Relaxed structures from a DFT study of an adlayer of CuCp on Al-terminated θ-CuAl2(001)

They can include metastable forms and reference structures, such as a clean host or a free molecule. Learned potentials proposed many of the starting structures, and made any amorphous part.

A slab (Al80C30Cu36H30), relaxed in rev-vdW-DF2 with the first 60 atoms held:
176
Lattice="13.5152 0 0 0 13.5152 0 0 0 27.5" pbc="T T F"
Al 2.275 0.068 6
Al 5.474 0.428 6
Al 13.447 2.275 6
Al 3.131 2.635 6
Al 7.681 2.771 6
Al 10.88 3.131 6
Al 5.338 4.978 6
Al 8.537 5.338 6
Al 13.087 5.474 6
Al 2.771 5.834 6
Al 10.744 7.681 6
Al 0.428 8.041 6
Al 4.978 8.177 6
Al 8.177 8.537 6
Al 2.635 10.384 6
Al 5.834 10.744 6
Al 10.384 10.88 6
Al 0.068 11.24 6
Al 8.041 13.087 6
Al 11.24 13.447 6
Cu 0 0 7.218
Cu 9.461 1.352 7.218
Cu 5.406 2.703 7.218
Cu 1.352 4.055 7.218
Cu 10.812 5.406 7.218
Cu 6.758 6.758 7.218
Cu 2.703 8.109 7.218
Cu 12.164 9.461 7.218
Cu 8.109 10.812 7.218
Cu 4.055 12.164 7.218
Al 3.987 0.924 8.435
Al 7.186 1.284 8.435
Al 11.736 1.419 8.435
Al 1.419 1.779 8.435
Al 9.393 3.627 8.435
Al 12.591 3.987 8.435
Al 3.627 4.122 8.435
Al 6.826 4.482 8.435
Al 1.284 6.33 8.435
Al 4.482 6.69 8.435
Al 9.033 6.826 8.435
Al 12.232 7.186 8.435
Al 6.69 9.033 8.435
Al 9.889 9.393 8.435
Al 0.924 9.529 8.435
Al 4.122 9.889 8.435
Al 12.096 11.736 8.435
Al 1.779 12.096 8.435
Al 6.33 12.232 8.435
Al 9.529 12.591 8.435
Cu 0 0 9.653
Cu 9.461 1.352 9.653
Cu 5.406 2.703 9.653
Cu 1.352 4.055 9.653
Cu 10.812 5.406 9.653
Cu 6.758 6.758 9.653
Cu 2.703 8.109 9.653
Cu 12.164 9.461 9.653
Cu 8.109 10.812 9.653
Cu 4.055 12.164 9.653
Al 5.544 0.391 10.822
Al 13.411 2.289 10.778
Al 7.706 2.834 10.835
Al 10.885 3.14 10.822
Al 5.326 4.983 10.784
Al 2.795 5.822 10.797
Al 10.704 7.674 10.801
Al 0.408 7.999 10.825
Al 4.988 8.182 10.832
Al 8.193 8.53 10.786
Al 2.558 10.396 10.836
Al 5.845 10.735 10.833
Al 10.375 10.882 10.832
Al 11.215 13.41 10.824
Al 2.282 0.118 10.877
Al 3.155 2.619 10.916
Al 8.554 5.332 10.941
Al 13.098 5.447 10.873
Al 0 11.24 10.857
Al 8.067 13.059 10.95
Cu 9.441 1.358 12.092
Cu 5.434 2.709 12.056
Cu 1.4 4.018 12.079
Cu 10.819 5.416 12.082
Cu 6.788 6.748 12.084
Cu 2.658 8.117 12.139
Cu 12.135 9.424 12.085
Cu 8.11 10.803 12.057
Cu 13.457 13.509 12.076
Cu 4.061 12.132 12.156
Al 4.207 9.79 12.99
Al 4.112 0.868 13.094
Al 7.177 1.338 13.102
Al 11.79 1.499 13.114
Al 4.342 6.534 13.064
Al 12.225 7.183 13.098
Al 9.886 9.323 13.079
Al 1.709 12.02 13.051
Al 1.129 1.813 13.17
Al 6.487 4.56 13.248
Al 1.391 6.306 13.204
Al 7.047 9.004 13.249
Al 0.812 9.459 13.192
Al 12.06 11.718 13.192
Al 9.647 3.615 13.306
Al 12.562 4.167 13.33
Al 9.057 6.798 13.324
Al 3.655 3.959 13.395
Al 6.218 11.721 13.442
Al 9.498 12.384 13.369
Cu 9.725 1.245 14.433
Cu 1.215 4.171 14.502
Cu 6.352 7.013 14.468
C 3.497 1.446 14.924
C 1.962 1.362 14.989
C 8.812 4.372 15.02
Cu 5.448 9.391 15.02
Cu 0.414 11.171 14.953
C 6.969 0.721 15.071
C 7.268 4.293 15.121
Cu 13.279 6.109 15.062
C 6.995 12.688 15.052
H 1.573 0.371 15.236
C 3.756 2.941 15.215
C 9.074 5.886 15.162
C 8.501 12.382 15.239
H 6.02 1.151 15.42
H 6.876 3.345 15.508
H 10.064 6.143 15.554
H 8.723 11.381 15.645
H 3.933 0.806 15.727
H 4.737 3.173 15.653
H 2.59 9.445 15.724
C 8.137 1.089 15.926
C 1.549 2.465 15.894
H 9.27 3.841 15.886
C 6.887 5.487 15.941
H 11.193 11.848 15.946
H 6.445 12.329 15.947
C 9 0.011 16.048
H 13.014 0.32 15.988
C 2.589 3.371 16.032
C 7.937 6.39 15.965
C 3.57 9.414 16.195
C 12.221 11.767 16.286
C 13.18 12.819 16.341
H 0.596 2.49 16.425
H 11.431 7.777 16.447
H 4.084 11.592 16.384
H 8.227 2.019 16.488
H 5.976 5.547 16.544
H 3.929 7.221 16.471
H 7.978 7.307 16.555
C 4.273 8.245 16.599
H 0.559 8.425 16.61
C 4.36 10.553 16.551
H 2.604 4.214 16.724
C 12.253 7.101 16.675
H 9.855 13.49 16.727
C 0.122 7.45 16.792
C 12.818 10.598 16.84
C 0.854 12.294 16.921
H 11.207 5.137 17.029
C 12.13 5.711 16.993
H 12.315 9.65 16.988
H 1.77 12.846 17.121
C 0.835 6.288 17.169
C 5.5 8.658 17.195
C 5.555 10.082 17.164
C 0.627 10.926 17.235
C 13.422 5.217 17.3
H 1.907 6.242 17.344
H 0.138 4.204 17.616
H 6.244 8.005 17.644
H 6.36 10.695 17.561
H 1.341 10.262 17.717

A slab (Al80C30Cu36H30), relaxed in rev-vdW-DF2 with the first 60 atoms held:
176
Lattice="13.5152 0 0 0 13.5152 0 0 0 27.5" pbc="T T F"
Al 2.275 0.068 6
Al 5.474 0.428 6
Al 13.447 2.275 6
Al 3.131 2.635 6
Al 7.681 2.771 6
Al 10.88 3.131 6
Al 5.338 4.978 6
Al 8.537 5.338 6
Al 13.087 5.474 6
Al 2.771 5.834 6
Al 10.744 7.681 6
Al 0.428 8.041 6
Al 4.978 8.177 6
Al 8.177 8.537 6
Al 2.635 10.384 6
Al 5.834 10.744 6
Al 10.384 10.88 6
Al 0.068 11.24 6
Al 8.041 13.087 6
Al 11.24 13.447 6
Cu 0 0 7.218
Cu 9.461 1.352 7.218
Cu 5.406 2.703 7.218
Cu 1.352 4.055 7.218
Cu 10.812 5.406 7.218
Cu 6.758 6.758 7.218
Cu 2.703 8.109 7.218
Cu 12.164 9.461 7.218
Cu 8.109 10.812 7.218
Cu 4.055 12.164 7.218
Al 3.987 0.924 8.435
Al 7.186 1.284 8.435
Al 11.736 1.419 8.435
Al 1.419 1.779 8.435
Al 9.393 3.627 8.435
Al 12.591 3.987 8.435
Al 3.627 4.122 8.435
Al 6.826 4.482 8.435
Al 1.284 6.33 8.435
Al 4.482 6.69 8.435
Al 9.033 6.826 8.435
Al 12.232 7.186 8.435
Al 6.69 9.033 8.435
Al 9.889 9.393 8.435
Al 0.924 9.529 8.435
Al 4.122 9.889 8.435
Al 12.096 11.736 8.435
Al 1.779 12.096 8.435
Al 6.33 12.232 8.435
Al 9.529 12.591 8.435
Cu 0 0 9.653
Cu 9.461 1.352 9.653
Cu 5.406 2.703 9.653
Cu 1.352 4.055 9.653
Cu 10.812 5.406 9.653
Cu 6.758 6.758 9.653
Cu 2.703 8.109 9.653
Cu 12.164 9.461 9.653
Cu 8.109 10.812 9.653
Cu 4.055 12.164 9.653
Al 2.29 0.082 10.793
Al 5.49 0.418 10.84
Al 13.45 2.297 10.826
Al 3.139 2.615 10.795
Al 7.708 2.825 10.773
Al 10.917 3.14 10.832
Al 8.554 5.368 10.843
Al 13.103 5.517 10.799
Al 10.752 7.693 10.824
Al 0.433 8.04 10.831
Al 4.951 8.157 10.816
Al 8.201 8.538 10.836
Al 5.801 10.682 10.79
Al 0.132 11.236 10.834
Al 8.021 13.095 10.802
Al 5.288 4.979 10.868
Al 2.786 5.856 10.925
Al 2.623 10.37 10.916
Al 11.225 13.38 10.871
Al 10.349 10.863 10.957
Cu 0.017 0.026 12.092
Cu 9.506 1.347 12.117
Cu 5.448 2.722 12.09
Cu 1.388 4.106 12.082
Cu 10.8 5.426 12.104
Cu 6.729 6.735 12.075
Cu 2.684 8.116 12.075
Cu 12.167 9.489 12.088
Cu 8.044 10.809 12.065
Cu 4.033 12.114 12.082
Al 11.807 1.548 13.033
Al 7.245 1.364 13.066
Al 1.502 1.735 13.104
Al 9.418 3.625 13.131
Al 6.948 4.462 13.118
Al 9.149 6.95 13.114
Al 6.58 9.07 13.086
Al 12.218 11.735 13.112
Al 6.359 12.175 13.135
Al 4.151 0.958 13.241
Al 3.603 3.84 13.229
Al 12.594 4.226 13.209
Al 12.266 7.114 13.159
Al 9.289 12.658 13.196
Al 1.336 6.346 13.346
Al 4.554 7.024 13.329
Al 0.889 9.307 13.288
Al 9.705 9.493 13.343
Al 1.867 12.445 13.277
Al 4.037 9.863 13.356
Cu 7.028 6.804 14.438
Cu 12.036 9.194 14.444
Cu 1.141 3.743 14.48
Cu 4.31 12.348 14.48
Cu 6.268 0.284 15
C 3.774 6.186 15.018
C 1.625 10.099 15.042
C 10.033 11.986 14.958
Cu 12.431 2.682 15.075
C 3.916 4.646 15.077
C 1.564 11.647 15.146
C 11.578 11.969 15.058
C 2.256 6.391 15.201
C 3.133 9.813 15.223
C 9.67 10.502 15.192
H 4.899 4.303 15.43
H 12.033 12.916 15.375
H 0.618 12.06 15.517
H 1.959 7.354 15.64
H 3.376 8.828 15.644
H 8.649 10.334 15.573
H 9.613 12.6 15.784
C 2.76 4.202 15.913
H 4.311 6.624 15.885
H 1.065 9.648 15.893
C 11.881 10.804 15.938
H 6.569 3.032 15.988
C 1.817 5.215 15.991
H 8.718 8.206 15.991
C 10.773 9.977 16.038
C 3.64 10.953 16.027
C 2.75 12.014 15.978
H 8.699 1.413 16.233
C 8.248 7.248 16.188
C 6.541 2.005 16.345
H 9.998 5.866 16.372
H 10.704 0.722 16.468
C 7.678 1.147 16.49
H 2.738 3.264 16.472
C 8.932 6.042 16.519
C 6.852 7.064 16.519
H 12.796 10.685 16.52
H 2.829 12.944 16.545
H 9.972 3.33 16.602
H 0.933 5.216 16.629
H 6.126 7.87 16.641
H 4.538 10.902 16.644
C 11.362 1.564 16.661
H 10.689 9.124 16.716
C 5.398 1.294 16.802
H 4.38 1.674 16.839
C 10.972 2.934 16.753
C 12.759 1.478 16.939
H 13.353 0.568 16.977
C 7.994 5.138 17.048
C 6.723 5.743 17.042
C 7.236 13.428 17.037
C 12.127 3.695 17.067
C 5.829 0 17.226
C 13.233 2.794 17.187
H 12.158 4.773 17.21
H 7.858 12.568 17.275
H 8.2 4.13 17.402
H 5.799 5.298 17.407
H 0.728 3.058 17.483
H 5.197 12.749 17.667

A slab (Al80C35Cu37H35), relaxed in rev-vdW-DF2 with the first 60 atoms held:
187
Lattice="13.5152 0 0 0 13.5152 0 0 0 27.5" pbc="T T F"
Al 2.275 0.068 6
Al 5.474 0.428 6
Al 13.447 2.275 6
Al 3.131 2.635 6
Al 7.681 2.771 6
Al 10.88 3.131 6
Al 5.338 4.978 6
Al 8.537 5.338 6
Al 13.087 5.474 6
Al 2.771 5.834 6
Al 10.744 7.681 6
Al 0.428 8.041 6
Al 4.978 8.177 6
Al 8.177 8.537 6
Al 2.635 10.384 6
Al 5.834 10.744 6
Al 10.384 10.88 6
Al 0.068 11.24 6
Al 8.041 13.087 6
Al 11.24 13.447 6
Cu 0 0 7.218
Cu 9.461 1.352 7.218
Cu 5.406 2.703 7.218
Cu 1.352 4.055 7.218
Cu 10.812 5.406 7.218
Cu 6.758 6.758 7.218
Cu 2.703 8.109 7.218
Cu 12.164 9.461 7.218
Cu 8.109 10.812 7.218
Cu 4.055 12.164 7.218
Al 3.987 0.924 8.435
Al 7.186 1.284 8.435
Al 11.736 1.419 8.435
Al 1.419 1.779 8.435
Al 9.393 3.627 8.435
Al 12.591 3.987 8.435
Al 3.627 4.122 8.435
Al 6.826 4.482 8.435
Al 1.284 6.33 8.435
Al 4.482 6.69 8.435
Al 9.033 6.826 8.435
Al 12.232 7.186 8.435
Al 6.69 9.033 8.435
Al 9.889 9.393 8.435
Al 0.924 9.529 8.435
Al 4.122 9.889 8.435
Al 12.096 11.736 8.435
Al 1.779 12.096 8.435
Al 6.33 12.232 8.435
Al 9.529 12.591 8.435
Cu 0 0 9.653
Cu 9.461 1.352 9.653
Cu 5.406 2.703 9.653
Cu 1.352 4.055 9.653
Cu 10.812 5.406 9.653
Cu 6.758 6.758 9.653
Cu 2.703 8.109 9.653
Cu 12.164 9.461 9.653
Cu 8.109 10.812 9.653
Cu 4.055 12.164 9.653
Al 2.307 0.1 10.809
Al 5.511 0.419 10.77
Al 13.428 2.284 10.836
Al 3.144 2.647 10.836
Al 7.686 2.797 10.801
Al 10.899 3.13 10.83
Al 8.512 5.329 10.783
Al 10.727 7.656 10.843
Al 0.41 7.978 10.838
Al 4.983 8.249 10.846
Al 8.202 8.536 10.832
Al 2.613 10.396 10.792
Al 10.397 10.9 10.816
Al 8.041 13.068 10.843
Al 11.258 13.444 10.818
Al 5.33 4.982 10.943
Al 2.806 5.817 10.87
Al 5.868 10.749 10.944
Al 0.044 11.25 10.865
Al 13.064 5.457 10.952
Cu 9.478 1.337 12.029
Cu 5.458 2.722 12.051
Cu 1.345 4.049 12.136
Cu 10.781 5.372 12.065
Cu 6.709 6.777 12.109
Cu 2.665 8.127 12.113
Cu 12.119 9.407 12.087
Cu 8.152 10.845 12.105
Cu 4.102 12.154 12.097
Cu 13.502 13.512 12.113
Al 7.196 1.22 13.066
Al 1.489 1.635 13.065
Al 9.292 3.622 13.071
Al 1.274 6.324 13.114
Al 4.457 6.799 13.144
Al 0.851 9.604 13.091
Al 1.727 12.125 13.141
Al 9.696 12.574 13.117
Al 4.342 0.945 13.216
Al 11.757 1.468 13.159
Al 8.976 6.496 13.217
Al 6.821 9.063 13.219
Al 9.817 9.449 13.184
Al 12.455 4.01 13.343
Al 6.778 4.411 13.348
Al 6.381 12.235 13.322
Al 3.574 3.673 13.376
Al 3.598 10.025 13.365
Al 11.606 7.235 13.498
Al 12.243 11.901 13.493
Cu 9.381 1.407 14.421
Cu 12.072 9.569 14.44
Cu 1.298 3.538 14.544
Cu 7.032 6.851 14.536
Cu 3.791 12.507 14.502
C 4.329 4.602 15.02
C 6.024 9.8 14.963
Cu 2.815 1.39 15.117
C 4.252 6.141 15.09
C 0.64 6.502 15.066
C 12.61 6.452 15.078
Cu 9.36 7.972 15.102
C 5.833 4.32 15.2
C 12.326 4.942 15.207
C 4.494 9.797 15.19
C 6.424 11.277 15.15
H 3.295 6.548 15.446
H 1.058 7.455 15.431
H 7.452 11.431 15.514
H 6.065 3.318 15.593
H 11.327 4.684 15.592
H 4.093 8.87 15.627
H 6.511 9.202 15.757
C 12.617 12.023 15.772
H 12.091 12.982 15.799
H 3.795 4.172 15.893
C 1.027 5.315 15.889
C 5.416 6.51 15.947
H 1.242 12.649 15.893
C 13.472 4.443 16
C 6.307 5.45 16.029
H 12.246 6.948 16
C 4.252 11.014 16.022
C 5.358 11.846 16.002
C 0.499 11.865 16.027
H 7.278 1.363 16.105
H 8.987 3.47 16.16
C 11.973 10.772 16.156
C 8.353 1.301 16.276
C 9.264 2.426 16.315
H 1.968 5.216 16.431
C 0.739 10.554 16.436
H 10.919 10.684 16.415
H 5.489 7.423 16.539
C 13.012 9.869 16.523
H 13.437 3.565 16.648
H 1.701 10.094 16.644
H 5.472 12.746 16.607
H 7.182 5.424 16.681
H 3.391 11.143 16.679
H 8.939 10.031 16.83
C 9.032 0.188 16.861
C 10.468 1.968 16.926
H 11.051 8.332 16.961
H 12.888 8.878 16.955
H 8.605 12.712 17.009
C 3.055 0.742 17.068
H 11.351 2.579 17.11
C 10.011 8.052 17.087
C 8.896 8.968 17.065
H 3.063 13.171 17.073
C 10.312 0.612 17.267
H 0.854 1.17 17.277
H 5.234 1.264 17.345
C 1.879 1.541 17.293
C 4.19 1.571 17.378
C 9.575 6.866 17.748
C 7.82 8.329 17.741
C 2.306 2.804 17.769
C 3.717 2.818 17.815
H 11.058 13.506 17.759
H 10.19 5.984 17.929
H 6.849 8.781 17.943
H 1.657 3.619 18.081
H 4.338 3.654 18.135
C 8.245 7.056 18.163
H 7.643 6.338 18.717

A slab (Al80C35Cu37H35), relaxed in rev-vdW-DF2 with the first 60 atoms held:
187
Lattice="13.5152 0 0 0 13.5152 0 0 0 27.5" pbc="T T F"
Al 2.275 0.068 6
Al 5.474 0.428 6
Al 13.447 2.275 6
Al 3.131 2.635 6
Al 7.681 2.771 6
Al 10.88 3.131 6
Al 5.338 4.978 6
Al 8.537 5.338 6
Al 13.087 5.474 6
Al 2.771 5.834 6
Al 10.744 7.681 6
Al 0.428 8.041 6
Al 4.978 8.177 6
Al 8.177 8.537 6
Al 2.635 10.384 6
Al 5.834 10.744 6
Al 10.384 10.88 6
Al 0.068 11.24 6
Al 8.041 13.087 6
Al 11.24 13.447 6
Cu 0 0 7.218
Cu 9.461 1.352 7.218
Cu 5.406 2.703 7.218
Cu 1.352 4.055 7.218
Cu 10.812 5.406 7.218
Cu 6.758 6.758 7.218
Cu 2.703 8.109 7.218
Cu 12.164 9.461 7.218
Cu 8.109 10.812 7.218
Cu 4.055 12.164 7.218
Al 3.987 0.924 8.435
Al 7.186 1.284 8.435
Al 11.736 1.419 8.435
Al 1.419 1.779 8.435
Al 9.393 3.627 8.435
Al 12.591 3.987 8.435
Al 3.627 4.122 8.435
Al 6.826 4.482 8.435
Al 1.284 6.33 8.435
Al 4.482 6.69 8.435
Al 9.033 6.826 8.435
Al 12.232 7.186 8.435
Al 6.69 9.033 8.435
Al 9.889 9.393 8.435
Al 0.924 9.529 8.435
Al 4.122 9.889 8.435
Al 12.096 11.736 8.435
Al 1.779 12.096 8.435
Al 6.33 12.232 8.435
Al 9.529 12.591 8.435
Cu 0 0 9.653
Cu 9.461 1.352 9.653
Cu 5.406 2.703 9.653
Cu 1.352 4.055 9.653
Cu 10.812 5.406 9.653
Cu 6.758 6.758 9.653
Cu 2.703 8.109 9.653
Cu 12.164 9.461 9.653
Cu 8.109 10.812 9.653
Cu 4.055 12.164 9.653
Al 5.502 0.408 10.81
Al 13.414 2.282 10.825
Al 3.104 2.584 10.802
Al 10.867 3.114 10.83
Al 5.278 4.975 10.798
Al 8.508 5.24 10.828
Al 13.113 5.541 10.839
Al 10.721 7.71 10.761
Al 5.005 8.241 10.828
Al 8.187 8.537 10.777
Al 2.612 10.369 10.786
Al 10.409 10.903 10.843
Al 0.098 11.235 10.814
Al 8.015 13.086 10.82
Al 2.285 0.031 10.857
Al 7.657 2.712 10.943
Al 2.74 5.833 10.857
Al 0.446 8.046 10.923
Al 5.874 10.74 10.924
Al 11.231 13.436 10.855
Cu 4.106 12.111 12.05
Cu 9.443 1.358 12.133
Cu 5.358 2.659 12.058
Cu 10.8 5.401 12.073
Cu 6.783 6.733 12.1
Cu 2.717 8.059 12.075
Cu 12.224 9.489 12.106
Cu 8.139 10.795 12.059
Cu 0.029 13.506 12.106
Cu 1.38 4.067 12.151
Al 4.542 6.644 13.036
Al 9.091 6.927 12.997
Al 1.481 1.752 13.061
Al 12.637 3.963 13.055
Al 6.738 4.464 13.055
Al 12.033 7.246 13.1
Al 1.713 11.973 13.139
Al 4.152 0.871 13.184
Al 11.832 1.346 13.186
Al 3.64 3.947 13.223
Al 7.028 8.901 13.243
Al 9.869 9.482 13.203
Al 3.869 9.91 13.152
Al 12.176 11.821 13.214
Al 9.38 12.565 13.18
Al 7.143 1.188 13.287
Al 9.874 3.529 13.359
Al 0.978 9.382 13.398
Al 6.391 12.13 13.353
Al 1.836 6.14 13.497
Cu 3.863 12.275 14.447
Cu 11.941 9.777 14.53
Cu 9.844 1.048 14.607
C 7.384 3.76 14.819
C 6.175 9.546 14.943
Cu 2.554 0.797 15.004
C 0.728 6.875 15.01
C 12.706 6.859 14.961
C 4.635 9.505 14.999
C 7.034 2.28 15.053
Cu 11.796 2.926 15.141
C 8.892 3.834 15.112
Cu 3.948 5.516 15.094
C 6.462 11.046 15.145
H 12.255 5.897 15.239
C 1.028 8.375 15.223
Cu 10.666 11.971 15.201
H 4.204 8.538 15.285
H 6.004 2.091 15.395
H 9.239 4.792 15.529
H 7.464 11.271 15.519
H 6.849 4.374 15.559
H 2.007 8.598 15.674
H 13.274 0.56 15.782
C 12.301 8.004 15.827
H 6.588 8.963 15.802
C 8.093 1.782 15.946
H 1.032 6.3 15.909
C 4.263 10.653 15.878
C 9.164 2.657 15.989
C 13.373 8.87 15.988
C 5.332 11.535 15.966
C 0.752 0.59 16.228
H 11.341 8.054 16.345
H 1.259 11.939 16.45
H 1.123 2.787 16.462
H 3.335 10.708 16.45
H 7.976 0.922 16.602
C 1.479 1.772 16.59
H 13.237 4.263 16.603
H 5.38 12.42 16.603
C 1.538 12.981 16.593
H 9.95 2.623 16.748
H 13.416 9.73 16.657
H 5.077 3.487 16.822
H 6.515 5.794 16.785
H 8.245 12.58 16.836
C 12.264 3.874 16.935
C 4.678 4.495 16.89
C 5.435 5.701 16.868
H 11.046 5.788 16.922
H 8.926 9.986 16.874
C 4.539 6.788 17.034
C 9.604 10.829 16.994
C 9.253 12.199 16.953
C 3.301 4.851 17.075
H 4.826 7.833 17.106
C 2.705 1.369 17.188
H 2.47 4.166 17.202
C 3.226 6.268 17.166
C 11.001 10.751 17.238
C 10.436 12.98 17.176
C 2.745 13.464 17.182
H 10.498 0.543 17.299
C 11.517 12.076 17.341
C 11.226 4.806 17.353
H 2.329 6.85 17.353
H 11.55 9.84 17.444
H 3.465 2.024 17.605
H 12.544 12.351 17.564
H 3.53 12.852 17.616
H 12.844 1.902 17.905
C 12.164 2.747 17.857
C 10.519 4.246 18.401
C 11.092 2.971 18.708
H 9.658 4.689 18.9
H 10.748 2.292 19.488

A slab (Al80C35Cu37H35), relaxed in rev-vdW-DF2 with the first 60 atoms held:
187
Lattice="13.5152 0 0 0 13.5152 0 0 0 27.5" pbc="T T F"
Al 2.275 0.068 6
Al 5.474 0.428 6
Al 13.447 2.275 6
Al 3.131 2.635 6
Al 7.681 2.771 6
Al 10.88 3.131 6
Al 5.338 4.978 6
Al 8.537 5.338 6
Al 13.087 5.474 6
Al 2.771 5.834 6
Al 10.744 7.681 6
Al 0.428 8.041 6
Al 4.978 8.177 6
Al 8.177 8.537 6
Al 2.635 10.384 6
Al 5.834 10.744 6
Al 10.384 10.88 6
Al 0.068 11.24 6
Al 8.041 13.087 6
Al 11.24 13.447 6
Cu 0 0 7.218
Cu 9.461 1.352 7.218
Cu 5.406 2.703 7.218
Cu 1.352 4.055 7.218
Cu 10.812 5.406 7.218
Cu 6.758 6.758 7.218
Cu 2.703 8.109 7.218
Cu 12.164 9.461 7.218
Cu 8.109 10.812 7.218
Cu 4.055 12.164 7.218
Al 3.987 0.924 8.435
Al 7.186 1.284 8.435
Al 11.736 1.419 8.435
Al 1.419 1.779 8.435
Al 9.393 3.627 8.435
Al 12.591 3.987 8.435
Al 3.627 4.122 8.435
Al 6.826 4.482 8.435
Al 1.284 6.33 8.435
Al 4.482 6.69 8.435
Al 9.033 6.826 8.435
Al 12.232 7.186 8.435
Al 6.69 9.033 8.435
Al 9.889 9.393 8.435
Al 0.924 9.529 8.435
Al 4.122 9.889 8.435
Al 12.096 11.736 8.435
Al 1.779 12.096 8.435
Al 6.33 12.232 8.435
Al 9.529 12.591 8.435
Cu 0 0 9.653
Cu 9.461 1.352 9.653
Cu 5.406 2.703 9.653
Cu 1.352 4.055 9.653
Cu 10.812 5.406 9.653
Cu 6.758 6.758 9.653
Cu 2.703 8.109 9.653
Cu 12.164 9.461 9.653
Cu 8.109 10.812 9.653
Cu 4.055 12.164 9.653
Al 2.279 0.086 10.805
Al 5.491 0.429 10.834
Al 3.099 2.619 10.785
Al 5.307 4.968 10.827
Al 8.524 5.276 10.839
Al 13.094 5.547 10.845
Al 10.723 7.693 10.788
Al 4.989 8.197 10.812
Al 2.638 10.364 10.847
Al 5.853 10.741 10.819
Al 10.417 10.914 10.809
Al 0.108 11.23 10.771
Al 8.02 13.099 10.835
Al 11.251 13.46 10.833
Al 13.441 2.278 10.947
Al 10.919 3.114 10.87
Al 2.773 5.844 10.85
Al 8.156 8.551 10.868
Al 7.653 2.758 10.958
Al 0.467 8.038 10.954
Cu 4.072 12.149 12.031
Cu 0.049 0.015 12.051
Cu 9.447 1.351 12.135
Cu 5.365 2.678 12.067
Cu 1.297 4.084 12.111
Cu 10.786 5.423 12.112
Cu 6.729 6.712 12.082
Cu 2.749 8.14 12.11
Cu 12.221 9.456 12.092
Cu 8.101 10.814 12.113
Al 3.885 0.932 13.072
Al 9.398 3.624 13.117
Al 8.991 6.905 13.085
Al 9.848 9.424 13.138
Al 4.302 9.876 13.121
Al 1.789 12.026 13.076
Al 9.595 12.457 13.068
Al 3.592 3.9 13.166
Al 12.579 4.116 13.16
Al 4.471 6.817 13.219
Al 12.429 11.768 13.21
Al 6.352 12.285 13.159
Al 11.685 1.016 13.346
Al 7.043 1.311 13.344
Al 1.372 1.683 13.346
Al 11.764 7.319 13.335
Al 0.98 9.522 13.331
Al 6.268 4.542 13.44
Al 1.617 6.309 13.379
Al 6.856 9.207 13.509
Cu 6.739 6.866 14.437
Cu 3.984 12.223 14.421
Cu 9.414 0.848 14.544
Cu 1.635 4.04 14.53
Cu 11.905 9.809 14.494
C 12.431 1.919 15.012
C 0.651 7.1 15.006
C 12.379 3.459 15.109
C 7.209 3.764 15.064
C 8.755 3.811 15.067
Cu 3.817 5.361 15.095
Cu 10.911 12.195 15.123
C 0.411 1.608 15.207
C 6.919 2.256 15.201
C 12.632 7.085 15.173
C 1.024 8.583 15.173
H 9.173 4.764 15.431
H 11.427 3.873 15.469
H 2.045 8.762 15.543
H 0.623 0.594 15.582
H 5.92 2.005 15.589
H 12.223 6.157 15.599
H 1.102 6.529 15.839
C 7.275 9.329 15.779
H 6.78 10.305 15.811
H 11.882 1.483 15.871
C 9.135 2.625 15.892
H 9.431 9.884 15.94
C 8.062 1.754 15.998
C 0.03 3.796 15.978
H 6.834 4.27 15.976
C 12.353 8.302 15.997
C 13.45 9.146 16
C 0.897 2.715 16.058
C 6.587 8.095 16.143
C 8.662 9.123 16.059
H 1.894 12.35 16.134
H 3.803 0.758 16.176
C 2.958 12.179 16.297
C 3.979 13.206 16.32
H 10.074 2.524 16.436
H 5.525 8.034 16.37
C 7.587 7.156 16.521
C 8.853 7.805 16.465
H 8.023 0.876 16.645
H 0.126 4.706 16.571
H 11.475 8.418 16.633
H 0.03 10.049 16.605
H 1.766 2.665 16.717
H 9.797 7.315 16.693
H 3.665 7.466 16.844
H 5.575 5.53 16.907
C 3.525 11.006 16.881
C 5.14 12.627 16.918
H 7.418 6.175 16.961
H 3.001 10.064 17.041
C 4.512 5.374 17.061
C 3.51 6.413 17.075
H 11.218 10.468 17.087
C 11.194 11.554 17.075
H 6.083 13.145 17.087
C 4.848 11.295 17.269
H 8.987 11.951 17.271
C 10.005 12.339 17.282
H 13.363 12.105 17.361
C 12.315 12.4 17.386
C 10.414 0.097 17.75
C 3.954 4.24 17.722
C 11.824 0.129 17.807
C 2.382 5.898 17.77
H 5.533 10.6 17.75
H 4.466 3.291 17.882
H 1.475 6.457 17.998
H 9.751 0.905 18.053
H 12.431 0.977 18.123
C 2.663 4.578 18.166
H 1.988 3.927 18.72
